Relaxed structures: Y2SO6

In Y2SO6, every S atom was replaced by Se or Te. Each began in the structure of Y2SO6, and the atoms and the lattice relaxed within its symmetry.

Y2SO6 (I-42m), unstable to distortion according to a learned potential, relaxed in PBEsol (Quantum ESPRESSO):
{"group": "I-42m", "cell": {"a": 3.98, "c": 14.176}, "sites": [["O", "4d", 0, 0.5, 0.25], ["O", "8i", 0.2109, 0.2109, 0.0617], ["S", "2a", 0, 0, 0], ["Y", "4e", 0, 0, 0.3237]]}

Y2SO6 (I-42m), unstable to distortion according to a learned potential, relaxed in r2SCAN (VASP):
{"group": "I-42m", "cell": {"a": 4.003, "c": 14.206}, "sites": [["O", "4d", 0, 0.5, 0.25], ["O", "8i", 0.2087, 0.2087, 0.0612], ["S", "2a", 0, 0, 0], ["Y", "4e", 0, 0, 0.3241]]}

Y2SO6 (I-42m), unstable to distortion according to a learned potential, relaxed in revTPSS (VASP):
{"group": "I-42m", "cell": {"a": 4.017, "c": 14.249}, "sites": [["O", "4d", 0, 0.5, 0.25], ["O", "8i", 0.2095, 0.2095, 0.0616], ["S", "2a", 0, 0, 0], ["Y", "4e", 0, 0, 0.3239]]}

Y2SO6 (I-42m), unstable to distortion according to a learned potential, relaxed in rMS-RPBEl (VASP):
{"group": "I-42m", "cell": {"a": 4.047, "c": 14.334}, "sites": [["O", "4d", 0, 0.5, 0.25], ["O", "8i", 0.2077, 0.2077, 0.0613], ["S", "2a", 0, 0, 0], ["Y", "4e", 0, 0, 0.3234]]}

Y2SO6 (I-42m), unstable to distortion according to a learned potential, relaxed in AM05 (SIESTA):
{"group": "I-42m", "cell": {"a": 3.992, "c": 14.229}, "sites": [["O", "4d", 0, 0.5, 0.25], ["O", "8i", 0.2127, 0.2127, 0.0621], ["S", "2a", 0, 0, 0], ["Y", "4e", 0, 0, 0.3239]]}

Y2SeO6 (I-42m), relaxed in PBEsol (Quantum ESPRESSO):
{"group": "I-42m", "cell": {"a": 4.005, "c": 14.884}, "sites": [["O", "4d", 0, 0.5, 0.25], ["O", "8i", 0.2291, 0.2291, 0.0675], ["Se", "2a", 0, 0, 0], ["Y", "4e", 0, 0, 0.3192]]}

Y2SeO6 (I-42m), relaxed in revTPSS (VASP):
{"group": "I-42m", "cell": {"a": 4.045, "c": 15.001}, "sites": [["O", "4d", 0, 0.5, 0.25], ["O", "8i", 0.2285, 0.2285, 0.0676], ["Se", "2a", 0, 0, 0], ["Y", "4e", 0, 0, 0.3191]]}

Y2SeO6 (I-42m), relaxed in rMS-RPBEl (VASP):
{"group": "I-42m", "cell": {"a": 4.08, "c": 15.081}, "sites": [["O", "4d", 0, 0.5, 0.25], ["O", "8i", 0.2268, 0.2268, 0.0676], ["Se", "2a", 0, 0, 0], ["Y", "4e", 0, 0, 0.3186]]}

Y2SeO6 (I-42m), relaxed in AM05 (SIESTA):
{"group": "I-42m", "cell": {"a": 4.016, "c": 15.087}, "sites": [["O", "4d", 0, 0.5, 0.25], ["O", "8i", 0.2329, 0.2329, 0.0687], ["Se", "2a", 0, 0, 0], ["Y", "4e", 0, 0, 0.3189]]}

Y2TeO6 (I-42m), unstable to distortion according to a learned potential, relaxed in PBEsol (Quantum ESPRESSO):
{"group": "I-42m", "cell": {"a": 4.028, "c": 15.696}, "sites": [["O", "4d", 0, 0.5, 0.25], ["O", "8i", 0.2491, 0.2491, 0.0734], ["Te", "2a", 0, 0, 0], ["Y", "4e", 0, 0, 0.3148]]}

Y2TeO6 (I-42m), unstable to distortion according to a learned potential, relaxed in r2SCAN (VASP):
{"group": "I-42m", "cell": {"a": 4.054, "c": 15.682}, "sites": [["O", "4d", 0, 0.5, 0.25], ["O", "8i", 0.2455, 0.2455, 0.0726], ["Te", "2a", 0, 0, 0], ["Y", "4e", 0, 0, 0.3153]]}

Y2TeO6 (I-42m), unstable to distortion according to a learned potential, relaxed in revTPSS (VASP):
{"group": "I-42m", "cell": {"a": 4.062, "c": 15.774}, "sites": [["O", "4d", 0, 0.5, 0.25], ["O", "8i", 0.2472, 0.2472, 0.073], ["Te", "2a", 0, 0, 0], ["Y", "4e", 0, 0, 0.3151]]}

Y2TeO6 (I-42m), unstable to distortion according to a learned potential, relaxed in rMS-RPBEl (VASP):
{"group": "I-42m", "cell": {"a": 4.1, "c": 15.824}, "sites": [["O", "4d", 0, 0.5, 0.25], ["O", "8i", 0.2447, 0.2447, 0.0732], ["Te", "2a", 0, 0, 0], ["Y", "4e", 0, 0, 0.3146]]}

Y2SeO6 (I-42m), held on the lattice of Y2SO6, relaxed in HSE06 (VASP):
{"group": "I-42m", "cell": {"a": 3.999, "c": 14.168}, "sites": [["O", "4d", 0, 0.5, 0.25], ["O", "8i", 0.2288, 0.2288, 0.068], ["Se", "2a", 0, 0, 0], ["Y", "4e", 0, 0, 0.3184]]}

Y2SeO6 (I-42m), held on the lattice of Y2SO6, relaxed in PBEsol (Quantum ESPRESSO):
{"group": "I-42m", "cell": {"a": 3.98, "c": 14.176}, "sites": [["O", "4d", 0, 0.5, 0.25], ["O", "8i", 0.2314, 0.2314, 0.0684], ["Se", "2a", 0, 0, 0], ["Y", "4e", 0, 0, 0.3183]]}

Y2SeO6 (I-42m), held on the lattice of Y2SO6, relaxed in r2SCAN (VASP):
{"group": "I-42m", "cell": {"a": 4.003, "c": 14.207}, "sites": [["O", "4d", 0, 0.5, 0.25], ["O", "8i", 0.2302, 0.2302, 0.0681], ["Se", "2a", 0, 0, 0], ["Y", "4e", 0, 0, 0.3185]]}

Y2SeO6 (I-42m), held on the lattice of Y2SO6, relaxed in revTPSS (VASP):
{"group": "I-42m", "cell": {"a": 4.017, "c": 14.249}, "sites": [["O", "4d", 0, 0.5, 0.25], ["O", "8i", 0.2311, 0.2311, 0.0685], ["Se", "2a", 0, 0, 0], ["Y", "4e", 0, 0, 0.3181]]}

Y2SeO6 (I-42m), held on the lattice of Y2SO6, relaxed in rMS-RPBEl (VASP):
{"group": "I-42m", "cell": {"a": 4.047, "c": 14.334}, "sites": [["O", "4d", 0, 0.5, 0.25], ["O", "8i", 0.2296, 0.2296, 0.0686], ["Se", "2a", 0, 0, 0], ["Y", "4e", 0, 0, 0.3178]]}
